Relaxed structures: Cmcm SnSe(010) on Pa-3 RuSe2(100)

2 cells of SnSe(010) on 1 of RuSe2(100), with [10-1] along [010]; the film is strained by −0.4% and −1.0% in the plane and +0.5% along its normal. The learned potential PET-MAD placed the film on the substrate, for up to three pairs of terminations. DFT then relaxed up to 6 Å on each side of the interface, with the rest of the substrate held and the rest of the film rigid, and the same atoms of each slab alone.

The interface (16 Ru, 48 Se and 16 Sn atoms), relaxed in r2SCAN+rVV10:
80
Lattice="5.9569 0 0 0 5.9569 0 0 0 60.48" pbc="T T F"
Se 5.226 0.703 7.573
Se 3.707 3.687 7.571
Ru 5.888 2.888 8.393
Ru 3.046 5.866 8.395
Se 2.259 2.216 8.903
Se 0.719 5.192 8.905
Se 5.238 2.257 10.539
Se 3.7 5.235 10.54
Ru 0.002 0.006 11.234
Ru 2.982 2.984 11.233
Se 0.727 3.71 11.95
Se 2.253 0.734 11.951
Se 5.243 0.714 13.504
Se 3.692 3.692 13.504
Ru 2.978 0 14.218
Ru 0 2.978 14.218
Se 2.264 2.264 14.932
Se 0.714 5.243 14.932
Se 5.243 2.264 16.483
Se 3.692 5.243 16.483
Ru 0 0 17.197
Ru 2.978 2.978 17.197
Se 2.264 0.714 17.911
Se 0.714 3.692 17.911
Se 5.243 0.714 19.461
Se 3.692 3.692 19.461
Ru 2.978 0 20.175
Ru 0 2.978 20.175
Se 2.264 2.264 20.889
Se 0.714 5.243 20.889
Se 5.243 2.264 22.44
Se 3.692 5.243 22.44
Ru 0 0 23.154
Ru 2.978 2.978 23.154
Se 2.264 0.714 23.867
Se 0.714 3.692 23.867
Se 5.239 0.713 25.41
Se 3.696 3.691 25.41
Ru 5.949 2.969 26.127
Ru 2.988 5.947 26.126
Se 2.268 2.262 26.832
Se 0.711 5.24 26.834
Se 5.227 2.214 28.418
Se 3.711 5.191 28.419
Ru 2.938 2.915 29.086
Ru 0.043 5.894 29.082
Se 2.259 0.693 29.7
Se 0.715 3.669 29.71
Sn 3.314 3.307 31.842
Sn 5.663 0.313 31.869
Se 5.955 2.935 32.584
Se 2.968 5.925 32.554
Se 2.891 2.819 34.54
Se 5.944 5.793 34.58
Sn 5.632 2.602 35.238
Sn 2.708 5.573 35.22
Sn 4.318 1.256 38.078
Sn 1.339 4.235 38.078
Se 1.344 1.257 38.344
Se 4.322 4.236 38.344
Se 4.322 1.258 40.793
Se 1.344 4.237 40.793
Sn 1.341 1.258 41.06
Sn 4.319 4.236 41.06
Sn 2.829 2.745 43.975
Sn 5.807 5.724 43.975
Se 5.812 2.746 44.241
Se 2.833 5.725 44.241
Se 2.833 2.748 46.69
Se 5.811 5.726 46.69
Sn 5.809 2.747 46.956
Sn 2.83 5.725 46.956
Sn 4.023 1.232 49.922
Sn 1.044 4.211 49.922
Se 1.241 1.277 50.191
Se 4.22 4.255 50.191
Se 4.23 1.279 52.632
Se 1.252 4.258 52.632
Sn 1.091 1.205 52.897
Sn 4.069 4.183 52.897

The strained slab of Cmcm SnSe(010) alone (16 Se and 16 Sn atoms), relaxed in r2SCAN+rVV10:
32
Lattice="5.9569 0 0 0 5.9569 0 0 0 34.56" pbc="T T F"
Sn 2.819 2.533 6.967
Sn 5.829 5.508 6.967
Se 5.822 2.692 7.224
Se 2.832 5.677 7.227
Se 2.836 2.668 9.663
Se 5.791 5.652 9.666
Sn 5.797 2.497 9.93
Sn 2.843 5.47 9.928
Sn 4.308 1.234 12.856
Sn 1.33 4.213 12.856
Se 1.335 1.235 13.121
Se 4.313 4.214 13.121
Se 4.313 1.236 15.57
Se 1.334 4.215 15.57
Sn 1.332 1.236 15.837
Sn 4.31 4.214 15.837
Sn 2.819 2.723 18.752
Sn 5.798 5.702 18.752
Se 5.802 2.724 19.018
Se 2.824 5.703 19.018
Se 2.824 2.725 21.467
Se 5.802 5.704 21.467
Sn 5.799 2.725 21.733
Sn 2.821 5.703 21.733
Sn 4.014 1.21 24.699
Sn 1.035 4.189 24.699
Se 1.232 1.255 24.968
Se 4.21 4.233 24.968
Se 4.221 1.257 27.409
Se 1.242 4.236 27.409
Sn 1.081 1.183 27.674
Sn 4.06 4.161 27.674
